Relaxed structures: C2/m CuAl(001) on Fm-3m Li2O(111)

3 cells of CuAl(001) on 8 of Li2O(111), with [110] along [10-1]; the film is strained by +4.2% and −4.7% in the plane and +0.1% along its normal. The learned potential PET-MAD placed the film on the substrate, for up to three pairs of terminations. DFT then relaxed up to 6 Å on each side of the interface, with the rest of the substrate held and the rest of the film rigid, and the same atoms of each slab alone.

The interface (45 Al, 45 Cu, 112 Li and 56 O atoms), relaxed in r2SCAN+rVV10:
258
Lattice="-6.4555 0 0 3.2277 -11.1812 0 0 0 48" pbc="T T F"
Li -3.226 -9.32 6.7
Li 0.002 -9.32 6.7
Li -1.612 -6.525 6.7
Li 1.616 -6.525 6.7
Li -3.226 -3.729 6.7
Li 0.002 -3.729 6.7
Li -4.84 -0.934 6.7
Li -1.612 -0.934 6.7
O -1.611 -8.387 7.328
O 1.616 -8.387 7.328
O -3.225 -5.592 7.328
O 0.003 -5.592 7.328
O -4.839 -2.796 7.328
O -1.611 -2.796 7.328
O -6.453 -0.001 7.328
O -3.225 -0.001 7.328
Li -1.61 -10.249 7.986
Li 1.618 -10.249 7.986
Li -3.223 -7.454 7.986
Li 0.004 -7.454 7.986
Li -4.837 -4.659 7.986
Li -1.61 -4.659 7.986
Li -3.223 -1.863 7.986
Li 0.004 -1.863 7.986
Li -1.613 -8.388 9.298
Li 1.614 -8.388 9.298
Li -3.227 -5.593 9.298
Li 0 -5.593 9.298
Li -4.841 -2.798 9.298
Li -1.613 -2.798 9.298
Li -3.227 -0.002 9.298
Li 0 -0.002 9.298
O -1.609 -10.25 9.955
O 1.619 -10.25 9.955
O -3.223 -7.455 9.955
O 0.005 -7.455 9.955
O -4.837 -4.659 9.955
O -1.609 -4.659 9.955
O -3.223 -1.864 9.955
O 0.005 -1.864 9.955
Li -3.227 -9.319 10.602
Li 0.001 -9.319 10.602
Li -1.613 -6.524 10.602
Li 1.615 -6.524 10.602
Li -3.227 -3.729 10.602
Li 0.001 -3.729 10.602
Li -4.84 -0.934 10.602
Li -1.613 -0.934 10.602
Li -1.614 -10.249 11.907
Li 1.614 -10.249 11.907
Li -3.228 -7.454 11.907
Li 0 -7.454 11.907
Li -4.842 -4.659 11.907
Li -1.614 -4.659 11.907
Li -3.228 -1.864 11.907
Li 0 -1.864 11.907
O -3.228 -9.318 12.566
O 0 -9.318 12.566
O -1.614 -6.522 12.566
O 1.614 -6.522 12.566
O -3.228 -3.727 12.566
O 0 -3.727 12.566
O -4.842 -0.932 12.566
O -1.614 -0.932 12.566
Li -1.614 -8.386 13.225
Li 1.614 -8.386 13.225
Li -3.228 -5.591 13.225
Li 0 -5.591 13.225
Li -4.842 -2.795 13.225
Li -1.614 -2.795 13.225
Li -3.228 0 13.225
Li 0 0 13.225
Li -3.228 -9.318 14.543
Li 0 -9.318 14.543
Li -1.614 -6.522 14.543
Li 1.614 -6.522 14.543
Li -3.228 -3.727 14.543
Li 0 -3.727 14.543
Li -4.842 -0.932 14.543
Li -1.614 -0.932 14.543
O -1.614 -8.386 15.201
O 1.614 -8.386 15.201
O -3.228 -5.591 15.201
O 0 -5.591 15.201
O -4.842 -2.795 15.201
O -1.614 -2.795 15.201
O -3.228 0 15.201
O 0 0 15.201
Li -1.614 -10.249 15.86
Li 1.614 -10.249 15.86
Li -3.228 -7.454 15.86
Li 0 -7.454 15.86
Li -4.842 -4.659 15.86
Li -1.614 -4.659 15.86
Li -3.228 -1.864 15.86
Li 0 -1.864 15.86
Li -1.614 -8.386 17.178
Li 1.614 -8.386 17.178
Li -3.228 -5.591 17.178
Li 0 -5.591 17.178
Li -4.842 -2.795 17.178
Li -1.614 -2.795 17.178
Li -3.228 0 17.178
Li 0 0 17.178
O -1.614 -10.249 17.837
O 1.614 -10.249 17.837
O -3.228 -7.454 17.837
O 0 -7.454 17.837
O -4.842 -4.659 17.837
O -1.614 -4.659 17.837
O -3.228 -1.864 17.837
O 0 -1.864 17.837
Li -3.228 -9.318 18.496
Li 0 -9.318 18.496
Li -1.614 -6.522 18.496
Li 1.614 -6.522 18.496
Li -3.228 -3.727 18.496
Li 0 -3.727 18.496
Li -4.842 -0.932 18.496
Li -1.614 -0.932 18.496
Li -1.61 -10.246 19.804
Li 1.621 -10.246 19.773
Li 0.007 -7.45 19.81
Li -3.224 -7.443 19.824
Li -4.834 -4.674 19.833
Li -1.632 -4.642 19.826
Li -0.046 -1.869 19.795
Li -3.211 -1.889 19.854
O -3.225 -9.317 20.406
O 0.016 -9.324 20.396
O -1.593 -6.479 20.49
O 1.593 -6.506 20.483
O -0.02 -3.737 20.483
O -4.859 -0.966 20.452
O -1.599 -0.982 20.474
O -3.273 -3.7 20.595
Li 3.193 -11.179 21.082
Li -1.588 -8.365 21.1
Li 1.618 -8.435 21.082
Li -0.019 -5.538 21.088
Li -4.952 -2.789 21.057
Li -3.168 -0.015 21.064
Li -3.199 -5.572 21.177
Li -1.577 -2.857 21.261
Li 0.032 -9.357 22.355
Li -3.184 -9.332 22.365
Li 1.734 -6.687 22.417
Li -4.841 -0.717 22.35
Li -1.551 -0.888 22.54
Li -1.664 -6.596 22.641
Li -3.618 -3.815 22.688
O 0.015 -11.159 22.922
O -3.172 -11.126 23.007
O -1.584 -8.427 22.973
O 1.64 -8.436 23.013
O -3.325 -5.642 23.056
Li 0.024 -3.751 23.497
O -1.562 -2.618 23.69
Li 1.711 -10.221 23.813
Li -1.526 -10.147 23.807
O -4.853 -2.812 23.787
Li 0.027 -7.793 23.934
O -0.199 -5.69 23.888
Li -3.327 -1.51 23.893
Li -3.18 -7.771 23.953
Li -2.024 -4.706 23.981
Li 0.228 -1.345 24.2
Li -4.62 -5.488 24.43
Al -1.749 -2.457 25.546
Al -4.59 -3.069 25.637
Al -0.624 -5.91 25.692
Cu -1.529 -8.277 26.104
Al 0.308 -9.773 26.164
Cu -2.7 -4.518 26.305
Cu -3.556 -0.986 26.352
Al -2.193 -10.598 26.55
Al -3.234 -6.781 26.691
Cu -1.324 -0.227 26.744
Cu 0.637 -7.546 27.076
Cu -0.496 -3.873 27.069
Cu -4.931 -5.176 27.186
Cu -5.904 -1.669 27.208
Cu -3.839 -9.042 27.322
Al -1.586 -2.135 28.502
Al -1.779 -8.424 28.571
Al -0.414 -5.864 28.636
Al -2.973 -4.667 28.682
Al -4.056 -0.921 28.691
Al 0.742 -9.64 28.775
Al -5.427 -3.397 29.033
Al 3.144 -10.944 29.061
Al -4.373 -7.169 29.128
Cu -1.149 -10.196 30.243
Cu -2.214 -6.474 30.225
Cu -3.283 -2.738 30.234
Cu -0.091 -7.815 30.311
Cu -1.145 -4.085 30.294
Cu -2.223 -0.392 30.323
Cu -3.27 -10.865 31.603
Al 1.227 -9.447 31.631
Al -2.391 -8.554 31.572
Cu -4.346 -7.138 31.603
Al 0.151 -5.72 31.631
Al -3.466 -4.827 31.572
Cu -5.422 -3.411 31.603
Al -0.925 -1.992 31.631
Al -4.542 -1.1 31.572
Cu -1.055 -10.162 32.855
Cu -2.131 -6.435 32.855
Cu -3.207 -2.708 32.855
Cu -0.006 -7.814 32.991
Cu -1.082 -4.087 32.991
Cu -2.158 -0.36 32.991
Al -3.306 -10.854 34.145
Al -4.382 -7.127 34.145
Al -5.458 -3.4 34.145
Al -1.875 -8.39 34.409
Al -2.951 -4.663 34.409
Al -4.027 -0.936 34.409
Al 0.631 -9.656 34.68
Al -0.445 -5.929 34.68
Al -1.521 -2.202 34.68
Cu -3.742 -8.971 35.827
Cu -4.818 -5.244 35.827
Cu -5.894 -1.517 35.827
Cu -1.617 -10.347 35.967
Cu -2.693 -6.62 35.967
Cu -3.769 -2.893 35.967
Al 2.563 -11.053 37.188
Cu 0.613 -9.636 37.202
Al 1.487 -7.326 37.188
Cu -0.463 -5.909 37.202
Al 0.411 -3.599 37.188
Cu -1.539 -2.182 37.202
Al -1.335 -8.218 37.25
Al -2.411 -4.491 37.25
Al -3.487 -0.764 37.25
Cu -3.639 -8.942 38.448
Cu -4.715 -5.215 38.448
Cu -5.79 -1.488 38.448
Cu -1.52 -10.308 38.527
Cu -2.596 -6.581 38.527
Cu -3.672 -2.854 38.527
Al 0.528 -9.656 39.737
Al -0.548 -5.929 39.737
Al -1.624 -2.202 39.737
Al -3.25 -10.85 40.086
Al -4.326 -7.123 40.086
Al -5.402 -3.396 40.086
Al -1.943 -8.42 40.289
Al -3.019 -4.693 40.289
Al -4.094 -0.966 40.289
Cu 0.153 -7.735 41.274
Cu -0.923 -4.008 41.274
Cu -1.999 -0.281 41.274
Cu 2.284 -9.107 41.384
Cu 1.208 -5.38 41.384
Cu 0.132 -1.653 41.384

The strained slab of C2/m CuAl(001) alone (45 Al and 45 Cu atoms), relaxed in r2SCAN+rVV10:
90
Lattice="-6.4555 0 0 3.2277 -11.1812 0 0 0 28.8" pbc="T T F"
Al 0.164 -9.803 6.712
Al -0.912 -6.075 6.712
Al -1.987 -2.349 6.712
Cu -1.746 -8.365 6.769
Cu -2.822 -4.638 6.769
Cu -3.897 -0.911 6.769
Al -2.582 -10.653 6.897
Al -3.658 -6.926 6.897
Al -4.734 -3.199 6.897
Cu 0.445 -7.676 7.847
Cu -0.631 -3.949 7.848
Cu -1.706 -0.221 7.846
Cu 2.519 -9.05 7.991
Cu 1.443 -5.323 7.991
Cu 0.367 -1.596 7.991
Al -1.86 -8.395 9.23
Al -2.936 -4.668 9.23
Al -4.012 -0.941 9.23
Al 0.658 -9.632 9.462
Al -0.417 -5.905 9.462
Al -1.493 -2.177 9.462
Al -3.301 -10.897 9.745
Al -4.377 -7.17 9.745
Al -5.453 -3.443 9.745
Cu -1.212 -10.224 10.904
Cu -2.288 -6.497 10.904
Cu -3.364 -2.77 10.904
Cu -0.147 -7.853 11.022
Cu -1.222 -4.125 11.022
Cu -2.298 -0.398 11.022
Cu -3.304 -10.881 12.288
Al 1.193 -9.462 12.316
Al -2.425 -8.569 12.257
Cu -4.38 -7.154 12.288
Al 0.117 -5.735 12.316
Al -3.501 -4.843 12.257
Cu -5.456 -3.426 12.288
Al -0.959 -2.008 12.316
Al -4.577 -1.115 12.257
Cu -1.089 -10.177 13.54
Cu -2.165 -6.45 13.54
Cu -3.241 -2.723 13.54
Cu -0.041 -7.829 13.675
Cu -1.117 -4.102 13.675
Cu -2.193 -0.375 13.675
Al 3.115 -10.87 14.829
Al 2.039 -7.143 14.829
Al 0.963 -3.416 14.829
Al -1.91 -8.405 15.094
Al -2.986 -4.678 15.094
Al -4.061 -0.951 15.094
Al 0.597 -9.672 15.364
Al -0.479 -5.945 15.364
Al -1.555 -2.217 15.364
Cu -3.777 -8.986 16.512
Cu -4.853 -5.259 16.512
Cu -5.929 -1.532 16.512
Cu -1.651 -10.362 16.651
Cu -2.727 -6.635 16.651
Cu -3.803 -2.908 16.651
Al 2.529 -11.068 17.873
Cu 0.579 -9.651 17.887
Al -1.369 -8.233 17.935
Al 1.453 -7.341 17.873
Cu -0.497 -5.924 17.887
Al -2.445 -4.506 17.935
Al 0.377 -3.614 17.873
Cu -1.573 -2.197 17.887
Al -3.521 -0.779 17.935
Cu -3.673 -8.957 19.133
Cu -4.749 -5.23 19.133
Cu -5.825 -1.503 19.133
Cu -1.554 -10.323 19.212
Cu -2.63 -6.596 19.212
Cu -3.706 -2.869 19.212
Al 0.494 -9.671 20.422
Al -0.582 -5.944 20.422
Al -1.658 -2.217 20.422
Al -3.284 -10.866 20.771
Al -4.36 -7.138 20.771
Al -5.436 -3.411 20.771
Al -1.977 -8.435 20.973
Al -3.053 -4.708 20.973
Al -4.129 -0.981 20.973
Cu 0.119 -7.75 21.958
Cu -0.957 -4.023 21.958
Cu -2.033 -0.296 21.958
Cu 2.249 -9.122 22.069
Cu 1.173 -5.395 22.069
Cu 0.098 -1.668 22.069

The interface (45 Al, 45 Cu, 112 Li and 56 O atoms), relaxed in r2SCAN+rVV10:
258
Lattice="-6.4555 0 0 3.2277 -11.1812 0 0 0 48" pbc="T T F"
Li -3.226 -9.32 6.982
Li 0.002 -9.32 6.982
Li -1.612 -6.525 6.982
Li 1.616 -6.525 6.982
Li -3.226 -3.729 6.982
Li 0.002 -3.729 6.982
Li -4.84 -0.934 6.982
Li -1.612 -0.934 6.982
O -1.611 -8.387 7.61
O 1.616 -8.387 7.61
O -3.225 -5.592 7.61
O 0.003 -5.592 7.61
O -4.839 -2.796 7.61
O -1.611 -2.796 7.61
O -6.453 -0.001 7.61
O -3.225 -0.001 7.61
Li -1.61 -10.249 8.268
Li 1.618 -10.249 8.268
Li -3.223 -7.454 8.268
Li 0.004 -7.454 8.268
Li -4.837 -4.659 8.268
Li -1.61 -4.659 8.268
Li -3.223 -1.863 8.268
Li 0.004 -1.863 8.268
Li -1.613 -8.388 9.58
Li 1.614 -8.388 9.58
Li -3.227 -5.593 9.58
Li 0 -5.593 9.58
Li -4.841 -2.798 9.58
Li -1.613 -2.798 9.58
Li -3.227 -0.002 9.58
Li 0 -0.002 9.58
O -1.609 -10.25 10.237
O 1.619 -10.25 10.237
O -3.223 -7.455 10.237
O 0.005 -7.455 10.237
O -4.837 -4.659 10.237
O -1.609 -4.659 10.237
O -3.223 -1.864 10.237
O 0.005 -1.864 10.237
Li -3.227 -9.319 10.884
Li 0.001 -9.319 10.884
Li -1.613 -6.524 10.884
Li 1.615 -6.524 10.884
Li -3.227 -3.729 10.884
Li 0.001 -3.729 10.884
Li -4.84 -0.934 10.884
Li -1.613 -0.934 10.884
Li -1.614 -10.249 12.189
Li 1.614 -10.249 12.189
Li -3.228 -7.454 12.189
Li 0 -7.454 12.189
Li -4.842 -4.659 12.189
Li -1.614 -4.659 12.189
Li -3.228 -1.864 12.189
Li 0 -1.864 12.189
O -3.228 -9.318 12.848
O 0 -9.318 12.848
O -1.614 -6.522 12.848
O 1.614 -6.522 12.848
O -3.228 -3.727 12.848
O 0 -3.727 12.848
O -4.842 -0.932 12.848
O -1.614 -0.932 12.848
Li -1.614 -8.386 13.507
Li 1.614 -8.386 13.507
Li -3.228 -5.591 13.507
Li 0 -5.591 13.507
Li -4.842 -2.795 13.507
Li -1.614 -2.795 13.507
Li -3.228 0 13.507
Li 0 0 13.507
Li -3.228 -9.318 14.825
Li 0 -9.318 14.825
Li -1.614 -6.522 14.825
Li 1.614 -6.522 14.825
Li -3.228 -3.727 14.825
Li 0 -3.727 14.825
Li -4.842 -0.932 14.825
Li -1.614 -0.932 14.825
O -1.614 -8.386 15.483
O 1.614 -8.386 15.483
O -3.228 -5.591 15.483
O 0 -5.591 15.483
O -4.842 -2.795 15.483
O -1.614 -2.795 15.483
O -3.228 0 15.483
O 0 0 15.483
Li -1.614 -10.249 16.142
Li 1.614 -10.249 16.142
Li -3.228 -7.454 16.142
Li 0 -7.454 16.142
Li -4.842 -4.659 16.142
Li -1.614 -4.659 16.142
Li -3.228 -1.864 16.142
Li 0 -1.864 16.142
Li -1.614 -8.386 17.46
Li 1.614 -8.386 17.46
Li -3.228 -5.591 17.46
Li 0 -5.591 17.46
Li -4.842 -2.795 17.46
Li -1.614 -2.795 17.46
Li -3.228 0 17.46
Li 0 0 17.46
O -1.614 -10.249 18.119
O 1.614 -10.249 18.119
O -3.228 -7.454 18.119
O 0 -7.454 18.119
O -4.842 -4.659 18.119
O -1.614 -4.659 18.119
O -3.228 -1.864 18.119
O 0 -1.864 18.119
Li -3.228 -9.318 18.778
Li 0 -9.318 18.778
Li -1.614 -6.522 18.778
Li 1.614 -6.522 18.778
Li -3.228 -3.727 18.778
Li 0 -3.727 18.778
Li -4.842 -0.932 18.778
Li -1.614 -0.932 18.778
Li -1.616 -10.25 20.108
Li 1.61 -10.247 20.114
Li -3.227 -7.463 20.105
Li 0.013 -7.478 20.116
Li -4.831 -4.658 20.081
Li -1.618 -4.66 20.066
Li -0.004 -1.857 20.075
Li -3.229 -1.849 20.086
O -3.227 -3.74 20.722
O -0.003 -3.734 20.684
O -4.861 -0.915 20.735
O -1.608 -0.926 20.746
O -3.216 -9.333 20.824
O 0.002 -9.296 20.792
O -1.619 -6.544 20.771
O 1.636 -6.535 20.767
Li -0.011 -5.587 21.347
Li -0.014 -11.174 21.413
Li -1.634 -8.4 21.445
Li -3.197 -5.584 21.403
Li -4.835 -2.771 21.357
Li -1.625 -2.814 21.351
Li -0.011 -0.01 21.419
Li 1.662 -8.41 21.475
Li 0.03 -3.712 22.592
Li 1.57 -6.412 22.698
Li -3.27 -3.706 22.714
Li -1.653 -1.03 22.723
Li 0.019 -9.291 22.798
Li -1.519 -6.541 22.769
Li -4.869 -0.928 22.754
Li -3.19 -9.414 22.965
O 0.02 -5.566 23.266
O -4.874 -2.803 23.258
O -1.611 -2.828 23.271
O -3.26 -0.021 23.292
O -3.225 -5.545 23.435
O 1.659 -8.442 23.501
O -1.604 -8.317 23.585
O 0.012 -0.073 23.582
Li -1.535 -4.625 23.846
Li -3.302 -7.36 23.889
Li -3.372 -1.915 24.049
Li 1.46 -10.518 24.103
Li -4.99 -4.53 24.103
Li 0.012 -2.049 24.085
Li -1.374 -10.251 24.29
Li 0.127 -7.314 24.251
Cu 2.131 -8.827 25.598
Cu -3.092 -5.432 25.557
Cu -1.947 -7.869 25.718
Cu -6.367 -0.107 25.676
Cu -1.951 -1.581 26.025
Cu -0.94 -3.876 26.078
Al -4.201 -0.834 26.872
Al 0.063 -8.338 26.994
Al 1.116 -4.705 26.957
Al -3.077 -3.412 26.954
Al 1.436 -10.662 27.073
Al -3.901 -7.073 27.123
Al -1.335 -5.955 27.302
Al -2.427 -9.618 27.365
Al -0.094 -2.021 27.423
Cu -0.343 -10.234 28.651
Cu 0.728 -6.522 28.657
Cu -4.606 -2.799 28.666
Cu -2.479 -1.426 28.68
Cu 1.794 -8.867 28.773
Cu -3.593 -5.163 28.751
Cu -2.469 -9.579 29.949
Al -0.53 -8.148 29.948
Cu -1.402 -5.836 29.937
Al 0.551 -4.424 29.938
Al -4.8 -0.707 29.91
Al 2.036 -10.994 29.97
Al -3.325 -7.266 29.999
Al -2.268 -3.527 29.953
Cu -0.308 -2.11 29.966
Cu -0.232 -10.283 31.227
Cu 0.844 -6.556 31.227
Cu -4.536 -2.829 31.227
Cu 1.893 -8.904 31.362
Cu -3.487 -5.177 31.362
Cu -2.411 -1.45 31.362
Al -2.483 -9.59 32.516
Al -1.407 -5.863 32.516
Al -0.331 -2.136 32.516
Al 0.024 -8.328 32.78
Al 1.1 -4.601 32.78
Al -4.28 -0.874 32.78
Al 1.454 -10.788 33.051
Al -3.925 -7.061 33.051
Al -2.849 -3.334 33.051
Cu -1.843 -7.747 34.198
Cu -0.767 -4.02 34.198
Cu -6.147 -0.293 34.198
Cu -0.794 -10.098 34.338
Cu 0.282 -6.371 34.338
Cu -5.097 -2.643 34.338
Cu 1.424 -10.798 35.593
Al -3.076 -9.382 35.562
Al 0.541 -8.49 35.621
Cu -3.956 -7.071 35.593
Al -2 -5.655 35.562
Al -4.838 -4.763 35.621
Cu -2.88 -3.344 35.593
Al -0.925 -1.928 35.562
Al -3.763 -1.036 35.621
Cu -1.736 -7.771 36.849
Cu -0.66 -4.044 36.849
Cu -6.04 -0.317 36.849
Cu -0.692 -10.135 36.953
Cu 0.384 -6.408 36.953
Cu -4.995 -2.681 36.953
Al 1.409 -10.811 38.09
Al -3.971 -7.084 38.09
Al -2.895 -3.357 38.09
Al -2.562 -9.55 38.374
Al -1.486 -5.822 38.374
Al -0.41 -2.095 38.374
Al -0.042 -8.304 38.633
Al 1.034 -4.577 38.633
Al -4.346 -0.85 38.633
Cu 2.057 -8.975 39.843
Cu -3.323 -5.248 39.843
Cu -2.247 -1.521 39.843
Cu -2.338 -7.595 39.979
Cu -1.262 -3.868 39.979
Cu -0.186 -0.141 39.979
Al 0.702 -10.581 40.977
Al 1.778 -6.854 40.977
Al -3.602 -3.126 40.977
Al -2.05 -9.726 41.137
Cu -0.134 -8.292 41.099
Al -0.974 -5.999 41.137
Cu 0.942 -4.565 41.099
Al 0.102 -2.272 41.137
Cu -4.437 -0.838 41.099

The strained slab of C2/m CuAl(001) alone (45 Al and 45 Cu atoms), relaxed in r2SCAN+rVV10:
90
Lattice="-6.4555 0 0 3.2277 -11.1812 0 0 0 28.8" pbc="T T F"
Cu 2.346 -9.072 6.733
Cu -3.034 -5.345 6.733
Cu -1.958 -1.617 6.733
Cu -2.012 -7.688 6.829
Cu -0.937 -3.961 6.829
Cu -6.316 -0.234 6.829
Al 0.103 -8.377 7.811
Al 1.179 -4.65 7.811
Al -4.201 -0.923 7.811
Al 1.382 -10.801 8.004
Al -3.998 -7.074 8.004
Al -2.922 -3.346 8.004
Al -2.329 -9.63 8.322
Al -1.253 -5.903 8.322
Al -0.177 -2.176 8.322
Cu -0.319 -10.267 9.591
Cu 0.757 -6.54 9.591
Cu -4.623 -2.813 9.591
Cu 1.821 -8.908 9.657
Cu -3.558 -5.181 9.657
Cu -2.482 -1.454 9.657
Al -0.504 -8.177 10.849
Al 0.572 -4.45 10.849
Al -4.808 -0.723 10.849
Al 2.055 -11.014 10.912
Cu -2.453 -9.593 10.906
Al -3.325 -7.287 10.912
Cu -1.377 -5.866 10.906
Al -2.249 -3.56 10.912
Cu -0.301 -2.139 10.906
Cu -0.223 -10.306 12.156
Cu 0.853 -6.579 12.156
Cu -4.526 -2.852 12.156
Cu 1.902 -8.927 12.292
Cu -3.478 -5.2 12.292
Cu -2.402 -1.473 12.292
Al -2.474 -9.613 13.445
Al -1.398 -5.886 13.445
Al -0.322 -2.159 13.445
Al 0.033 -8.351 13.71
Al 1.109 -4.624 13.71
Al -4.271 -0.897 13.71
Al 1.464 -10.811 13.981
Al -3.916 -7.084 13.981
Al -2.84 -3.357 13.981
Cu -1.834 -7.77 15.128
Cu -0.758 -4.043 15.128
Cu -6.138 -0.316 15.128
Cu -0.785 -10.121 15.268
Cu 0.291 -6.394 15.268
Cu -5.088 -2.667 15.268
Cu 1.433 -10.821 16.522
Al -3.067 -9.405 16.491
Cu -3.947 -7.094 16.522
Al -1.991 -5.678 16.491
Cu -2.871 -3.367 16.522
Al -0.915 -1.951 16.491
Al 0.55 -8.513 16.55
Al -4.829 -4.786 16.55
Al -3.753 -1.059 16.55
Cu -1.727 -7.794 17.778
Cu -0.651 -4.067 17.778
Cu -6.031 -0.34 17.778
Cu -0.683 -10.158 17.882
Cu 0.393 -6.431 17.882
Cu -4.986 -2.704 17.882
Al 1.418 -10.834 19.02
Al -3.961 -7.107 19.02
Al -2.886 -3.38 19.02
Al -2.552 -9.573 19.304
Al -1.477 -5.846 19.304
Al -0.401 -2.118 19.304
Al -0.033 -8.327 19.562
Al 1.043 -4.6 19.562
Al -4.336 -0.873 19.562
Cu 2.066 -8.998 20.773
Cu -3.314 -5.271 20.773
Cu -2.238 -1.544 20.773
Cu -2.328 -7.618 20.908
Cu -1.253 -3.891 20.908
Cu -0.177 -0.164 20.908
Al 0.711 -10.604 21.907
Al 1.787 -6.877 21.907
Al -3.593 -3.15 21.907
Cu -0.124 -8.315 22.028
Cu 0.951 -4.588 22.028
Cu -4.428 -0.861 22.028
Al -2.04 -9.749 22.066
Al -0.964 -6.022 22.066
Al 0.111 -2.295 22.066
